Relaxed crystal structures

Rb2MoO4 (Fddd), relaxed in r2SCAN:
{"group": "Fddd", "origin": 2, "cell": {"a": 7.164, "b": 14.837, "c": 11.475}, "sites": [["Rb", "16g", 0.125, 0.125, 0.4465], ["Mo", "8a", 0.125, 0.125, 0.125], ["O", "32h", -0.0173, 0.058, 0.2168]]}

Cs2MoO4 (Fd-3m), relaxed in r2SCAN:
{"group": "Fd-3m", "origin": 2, "cell": {"a": 10.802}, "sites": [["Cs", "16d", 0.5, 0.5, 0.5], ["Mo", "8a", 0.125, 0.125, 0.125], ["O", "32e", 0.2199, 0.2199, 0.2199]]}

K2MoO4 (I-42d), relaxed in r2SCAN:
{"group": "I-42d", "cell": {"a": 8.872, "c": 7.853}, "sites": [["K", "8d", 0.2069, 0.25, 0.125], ["Mo", "4b", 0, 0, 0.5], ["O", "16e", 0.3365, 0.5281, 0.1254]]}
